Relaxed surfaces of BiRhSe (P213)

Miller indices refer to the conventional cell with roughly a = 6.3 Å. A slab's termination, or an adsorbate's site, needn't be the most stable one. Unless it was free, the lattice is the bulk crystal's, which may come from another functional.

A (100) slab (8 Bi, 8 Rh and 8 Se atoms), relaxed in RPBE:
24
Lattice="6.4301 0 0 0 6.4301 0 0 0 25.7684" pbc="T T F"
Bi 2.251 2.201 7.238
Se 0.78 5.5 7.387
Rh 6.359 3.284 8.117
Rh 2.982 6.309 8.417
Se 3.955 3.938 8.723
Bi 5.547 0.794 8.859
Se 2.395 0.905 10.511
Bi 0.846 4.136 10.462
Rh 3.307 3.179 11.167
Rh 0.05 0.168 11.37
Se 5.637 2.496 12.05
Bi 4.019 5.67 12.092
Bi 2.412 2.455 13.676
Se 0.794 5.711 13.719
Rh 6.38 3.384 14.399
Rh 3.123 6.394 14.601
Bi 5.584 0.921 15.306
Se 4.035 4.12 15.257
Bi 0.883 4.009 16.91
Se 2.475 0.723 17.046
Rh 3.448 3.094 17.351
Rh 0.072 0.069 17.651
Se 5.65 2.285 18.381
Bi 4.179 5.416 18.531

A (100) slab with H added as an adsorbate (8 Bi, 1 H, 8 Rh and 8 Se atoms, net moment 0.3 μB), relaxed in RPBE with the first 16 atoms held:
25
Lattice="6.4301 0 0 0 6.4301 0 0 0 25.7684" pbc="T T F"
Bi 2.251 2.201 5.988
Se 0.78 5.5 6.137
Rh 6.359 3.284 6.867
Rh 2.982 6.309 7.167
Se 3.955 3.938 7.473
Bi 5.547 0.794 7.609
Bi 0.846 4.136 9.212
Se 2.395 0.905 9.261
Rh 3.307 3.179 9.917
Rh 0.05 0.168 10.12
Se 5.637 2.496 10.8
Bi 4.019 5.67 10.842
Bi 2.412 2.455 12.426
Se 0.794 5.711 12.469
Rh 6.38 3.384 13.149
Rh 3.123 6.394 13.351
Bi 5.57 0.932 14.028
Se 4.046 4.054 13.998
Se 2.414 0.76 15.723
Bi 0.802 4.069 15.742
Rh 3.32 3.125 16.326
Rh 0.009 0.183 16.406
Se 5.569 2.38 17.211
Bi 4.083 5.547 17.298
H 2.742 2.763 17.753

A (100) slab with H added as an adsorbate (8 Bi, 1 H, 8 Rh and 8 Se atoms), relaxed in RPBE with the first 16 atoms held:
25
Lattice="6.4301 0 0 0 6.4301 0 0 0 25.7684" pbc="T T F"
Bi 2.251 2.201 5.988
Se 0.78 5.5 6.137
Rh 6.359 3.284 6.867
Rh 2.982 6.309 7.167
Se 3.955 3.938 7.473
Bi 5.547 0.794 7.609
Bi 0.846 4.136 9.212
Se 2.395 0.905 9.261
Rh 3.307 3.179 9.917
Rh 0.05 0.168 10.12
Se 5.637 2.496 10.8
Bi 4.019 5.67 10.842
Bi 2.412 2.455 12.426
Se 0.794 5.711 12.469
Rh 6.38 3.384 13.149
Rh 3.123 6.394 13.351
Bi 5.577 0.947 13.984
Se 4.023 4.093 14.033
Bi 0.912 3.933 15.674
Se 2.471 0.689 15.846
H 5.314 5.533 15.77
Rh 3.432 3.068 16.2
Rh 0.046 0.004 16.385
Se 5.633 2.275 17.175
Bi 4.032 5.398 17.469

A (100) slab with H added as an adsorbate (8 Bi, 1 H, 8 Rh and 8 Se atoms), relaxed in RPBE with the first 16 atoms held:
25
Lattice="6.4301 0 0 0 6.4301 0 0 0 25.7684" pbc="T T F"
Bi 2.251 2.201 5.988
Se 0.78 5.5 6.137
Rh 6.359 3.284 6.867
Rh 2.982 6.309 7.167
Se 3.955 3.938 7.473
Bi 5.547 0.794 7.609
Bi 0.846 4.136 9.212
Se 2.395 0.905 9.261
Rh 3.307 3.179 9.917
Rh 0.05 0.168 10.12
Se 5.637 2.496 10.8
Bi 4.019 5.67 10.842
Bi 2.412 2.455 12.426
Se 0.794 5.711 12.469
Rh 6.38 3.384 13.149
Rh 3.123 6.394 13.351
Se 4.037 4.098 13.911
Bi 5.602 0.918 14.076
Bi 0.919 4.101 15.699
Se 2.508 0.85 15.8
H 4.561 4.45 16.083
Rh 3.526 3.204 16.194
Rh 0.098 0.178 16.473
Se 5.736 2.39 17.268
Bi 4.098 5.765 17.551

A (100) slab with H added as an adsorbate (8 Bi, 1 H, 8 Rh and 8 Se atoms), relaxed in RPBE with the first 16 atoms held:
25
Lattice="6.4301 0 0 0 6.4301 0 0 0 25.7684" pbc="T T F"
Bi 2.251 2.201 5.988
Se 0.78 5.5 6.137
Rh 6.359 3.284 6.867
Rh 2.982 6.309 7.167
Se 3.955 3.938 7.473
Bi 5.547 0.794 7.609
Bi 0.846 4.136 9.212
Se 2.395 0.905 9.261
Rh 3.307 3.179 9.917
Rh 0.05 0.168 10.12
Se 5.637 2.496 10.8
Bi 4.019 5.67 10.842
Bi 2.412 2.455 12.426
Se 0.794 5.711 12.469
Rh 6.38 3.384 13.149
Rh 3.123 6.394 13.351
Bi 5.589 0.892 14.034
Se 4.042 4.112 14.019
Bi 0.957 4.183 15.585
Se 2.535 0.865 15.809
Rh 3.425 3.256 16.23
Rh 0.136 0.158 16.442
Se 5.699 2.415 17.105
Bi 4.184 5.598 17.347
H 6.013 2.803 18.526

A (100) slab with H added as an adsorbate (8 Bi, 1 H, 8 Rh and 8 Se atoms), relaxed in RPBE with the first 16 atoms held:
25
Lattice="6.4301 0 0 0 6.4301 0 0 0 25.7684" pbc="T T F"
Bi 2.251 2.201 5.988
Se 0.78 5.5 6.137
Rh 6.359 3.284 6.867
Rh 2.982 6.309 7.167
Se 3.955 3.938 7.473
Bi 5.547 0.794 7.609
Bi 0.846 4.136 9.212
Se 2.395 0.905 9.261
Rh 3.307 3.179 9.917
Rh 0.05 0.168 10.12
Se 5.637 2.496 10.8
Bi 4.019 5.67 10.842
Bi 2.412 2.455 12.426
Se 0.794 5.711 12.469
Rh 6.38 3.384 13.149
Rh 3.123 6.394 13.351
Bi 5.603 0.893 14.021
Se 4.028 4.113 14.024
Bi 0.859 4.135 15.642
Se 2.473 0.828 15.784
H 4.596 2.098 16.168
Rh 3.401 3.235 16.246
Rh 0.094 0.177 16.442
Se 5.801 2.435 17.366
Bi 4.152 5.599 17.368
